Relaxed structures: P4/mmm NbRu(101) on R-3m PdCoO2(01-12)

5 cells of NbRu(101) on 4 of PdCoO2(01-12), with [11-1] along [2-1-10]; the film is strained by +3.0% and −3.1% in the plane and +0.2% along its normal. The learned potential PET-MAD placed the film on the substrate, for up to three pairs of terminations. DFT then relaxed up to 6 Å on each side of the interface, with the rest of the substrate held and the rest of the film rigid, and the same atoms of each slab alone.

The interface (20 Co, 30 Nb, 40 O, 20 Pd and 30 Ru atoms), relaxed in r2SCAN+rVV10:
140
Lattice="-5.634 0 0 -2.817 -12.266 0 0 0 38.4" pbc="T T F"
O -7.042 -9.898 7.399
O -4.225 -9.898 7.399
O -4.225 -3.765 7.399
O -1.408 -3.765 7.399
Co -5.633 -8.856 7.942
Co -2.816 -8.856 7.942
Co -5.633 -2.723 7.942
Co -2.816 -2.723 7.942
Pd -7.04 -11.782 7.97
Pd -4.223 -11.782 7.97
Pd -4.223 -5.649 7.97
Pd -1.406 -5.649 7.97
O -7.041 -7.631 8.386
O -4.224 -7.631 8.386
O -4.224 -1.498 8.386
O -1.407 -1.498 8.386
O -5.633 -9.221 9.745
O -2.816 -9.221 9.745
O -5.633 -3.088 9.745
O -2.816 -3.088 9.745
Co -7.043 -8.081 10.248
Co -4.226 -8.081 10.248
Co -4.226 -1.947 10.248
Co -1.409 -1.947 10.248
Pd -5.633 -11.15 10.277
Pd -2.816 -11.15 10.277
Pd -5.633 -5.018 10.277
Pd -2.816 -5.018 10.277
O -5.633 -6.943 10.786
O -2.816 -6.943 10.786
O -5.633 -0.81 10.786
O -2.816 -0.81 10.786
O -7.041 -8.566 12.081
O -4.224 -8.566 12.081
O -4.224 -2.433 12.081
O -1.407 -2.433 12.081
Pd -7.043 -10.493 12.61
Pd -4.226 -10.493 12.61
Co -5.634 -7.427 12.61
Co -2.817 -7.427 12.61
Pd -4.226 -4.36 12.61
Pd -1.409 -4.36 12.61
Co -5.634 -1.294 12.61
Co -2.817 -1.294 12.61
O -4.23 -6.283 13.14
O -4.222 -0.15 13.132
O -1.406 -0.15 13.14
O -7.045 -6.287 13.153
O -5.652 -7.917 14.439
O -2.84 -7.917 14.436
O -5.617 -1.787 14.427
O -2.799 -1.786 14.426
Pd -2.818 -9.86 14.929
Pd -2.804 -3.729 14.917
Pd -5.627 -9.848 14.959
Co -7.07 -6.777 14.982
Co -4.252 -6.768 14.973
Pd -5.649 -3.723 14.95
Co -1.382 -0.651 14.966
Co -4.206 -0.637 14.953
O -5.603 -11.774 15.494
O -2.799 -11.774 15.486
O -5.68 -5.637 15.512
O -2.827 -5.637 15.483
O -4.29 -7.273 16.792
O -1.343 -1.168 16.795
O -4.189 -1.127 16.767
O -7.107 -7.282 16.893
Pd -4.208 -3.048 17.2
Pd -7.062 -9.236 17.312
Pd -4.226 -9.217 17.298
Co -2.78 -0.071 17.345
Co -5.682 -6.166 17.412
Co -2.921 -6.177 17.408
Pd -1.391 -3.091 17.356
Co -5.558 -0.021 17.38
O -4.277 -4.975 17.733
O -4.205 -11.166 17.839
O -6.952 -11.178 17.866
O -1.485 -5.055 18.056
Nb -1.71 -7.096 19.484
Nb -3.493 -4.554 19.524
Nb -5.262 -2.118 19.512
Nb -5.702 -9.459 19.553
Ru -7.094 -11.915 19.748
Nb -4.184 -11.935 19.695
Ru -4.587 -7.012 19.786
Ru -2.409 -2.116 19.806
Ru -2.897 -9.396 19.904
Ru -6.21 -4.472 19.898
Ru -2.571 -5.822 21.73
Ru -4.862 -10.71 21.828
Ru -6.468 -8.25 21.777
Ru -4.296 -3.36 21.781
Ru -0.343 -0.928 21.821
Nb -5.477 -5.801 21.943
Nb -7.732 -10.718 22.018
Nb -3.745 -8.248 21.991
Nb -1.577 -3.309 21.977
Nb -3.277 -0.876 21.992
Nb -6.081 -9.875 24.091
Nb -2.099 -7.426 24.092
Nb -3.786 -5.006 24.079
Nb -5.494 -2.562 24.084
Nb -1.585 -0.101 24.077
Ru -3.352 -9.867 24.311
Ru -5.007 -7.397 24.311
Ru -6.719 -4.95 24.301
Ru -2.811 -2.517 24.324
Ru -4.498 -0.069 24.326
Nb -8.114 -11.126 26.435
Ru -5.296 -11.126 26.435
Ru -6.987 -8.673 26.435
Nb -4.17 -8.673 26.435
Nb -5.86 -6.22 26.435
Ru -3.043 -6.22 26.435
Ru -4.733 -3.767 26.435
Nb -1.916 -3.767 26.435
Nb -3.606 -1.313 26.435
Ru -0.789 -1.313 26.435
Nb -6.265 -10.004 28.683
Nb -2.321 -7.551 28.683
Nb -4.011 -5.098 28.683
Nb -5.701 -2.644 28.683
Nb -1.758 -0.191 28.683
Ru -3.479 -10.008 28.791
Ru -5.169 -7.555 28.791
Ru -1.225 -5.102 28.791
Ru -2.915 -2.649 28.791
Ru -4.606 -0.196 28.791
Ru -5.441 -11.235 30.751
Ru -7.131 -8.782 30.751
Ru -3.188 -6.328 30.751
Ru -4.878 -3.875 30.751
Ru -0.934 -1.422 30.751
Nb -2.61 -11.231 30.999
Nb -4.301 -8.778 30.999
Nb -5.991 -6.324 30.999
Nb -2.047 -3.871 30.999
Nb -3.737 -1.418 30.999

The strained slab of P4/mmm NbRu(101) alone (30 Nb and 30 Ru atoms), relaxed in r2SCAN+rVV10:
60
Lattice="-5.634 0 0 -2.817 -12.266 0 0 0 25.6" pbc="T T F"
Nb -4.033 -12.207 7.117
Nb -5.724 -9.754 7.117
Nb -1.78 -7.301 7.117
Nb -3.47 -4.848 7.117
Nb -5.16 -2.395 7.117
Ru -6.83 -12.209 7.368
Ru -2.886 -9.755 7.368
Ru -4.576 -7.302 7.368
Ru -6.267 -4.849 7.368
Ru -2.323 -2.396 7.368
Ru -4.799 -11.006 9.285
Ru -6.489 -8.552 9.285
Ru -2.545 -6.099 9.285
Ru -4.235 -3.646 9.285
Ru -0.292 -1.193 9.285
Nb -7.714 -10.96 9.469
Nb -3.771 -8.507 9.468
Nb -5.461 -6.053 9.469
Nb -1.517 -3.6 9.469
Nb -3.207 -1.147 9.468
Nb -6.039 -10.148 11.615
Nb -2.095 -7.695 11.615
Nb -3.785 -5.242 11.615
Nb -5.475 -2.789 11.615
Nb -1.532 -0.335 11.615
Ru -3.309 -10.119 11.8
Ru -4.999 -7.665 11.8
Ru -6.69 -5.212 11.8
Ru -2.746 -2.759 11.8
Ru -4.436 -0.306 11.8
Nb -8.082 -11.395 13.941
Ru -5.265 -11.395 13.941
Ru -6.955 -8.942 13.941
Nb -4.138 -8.942 13.941
Nb -5.828 -6.489 13.941
Ru -3.011 -6.489 13.941
Ru -4.701 -4.036 13.941
Nb -1.884 -4.036 13.941
Nb -3.574 -1.583 13.941
Ru -0.757 -1.583 13.941
Nb -6.233 -10.273 16.188
Nb -2.289 -7.82 16.188
Nb -3.979 -5.367 16.188
Nb -5.669 -2.914 16.188
Nb -1.726 -0.461 16.188
Ru -3.447 -10.278 16.297
Ru -5.137 -7.824 16.297
Ru -6.827 -5.371 16.297
Ru -2.884 -2.918 16.297
Ru -4.574 -0.465 16.297
Ru -5.409 -11.504 18.257
Ru -7.1 -9.051 18.257
Ru -3.156 -6.598 18.257
Ru -4.846 -4.145 18.257
Ru -0.902 -1.691 18.257
Nb -8.213 -11.5 18.505
Nb -4.269 -9.047 18.505
Nb -5.959 -6.594 18.505
Nb -2.015 -4.141 18.505
Nb -3.705 -1.687 18.505
